Relaxed crystal structures

MgNi4O6 (Cmcm), relaxed in r2SCAN:
{"group": "Cmcm", "cell": {"a": 2.866, "b": 9.565, "c": 14.581}, "sites": [["Mg", "4c", 0, 0.1577, 0.25], ["Ni", "8f", 0, 0.092, 0.6373], ["Ni", "8f", 0, 0.3628, 0.5444], ["O", "4a", 0, 0, 0], ["O", "4c", 0, 0.808, 0.25], ["O", "8f", 0, 0.2774, 0.075], ["O", "8f", 0, 0.449, 0.6594]]}

Ni2TiO4 (P4122), relaxed in r2SCAN:
{"group": "P4_122", "cell": {"a": 5.883, "c": 8.419}, "sites": [["Ni", "4a", 0, 0.2539, 0], ["Ti", "4b", 0.5, 0.2349, 0], ["Ni", "4c", 0.2489, 0.2489, 0.375], ["O", "8d", 0.9785, 0.7422, 0.2569], ["O", "8d", 0.5112, 0.2625, 0.2334]]}

Ni2GaSbO6 (R3), relaxed in r2SCAN:
{"group": "R3", "cell": {"a": 5.1, "c": 13.653}, "sites": [["Ni", "3a", 0, 0, 0], ["Ni", "3a", 0, 0, 0.4969], ["Ga", "3a", 0, 0, 0.2061], ["Sb", "3a", 0, 0, 0.7002], ["O", "9b", 0.0383, 0.6808, 0.2686], ["O", "9b", 0.0388, 0.3571, 0.7686]]}
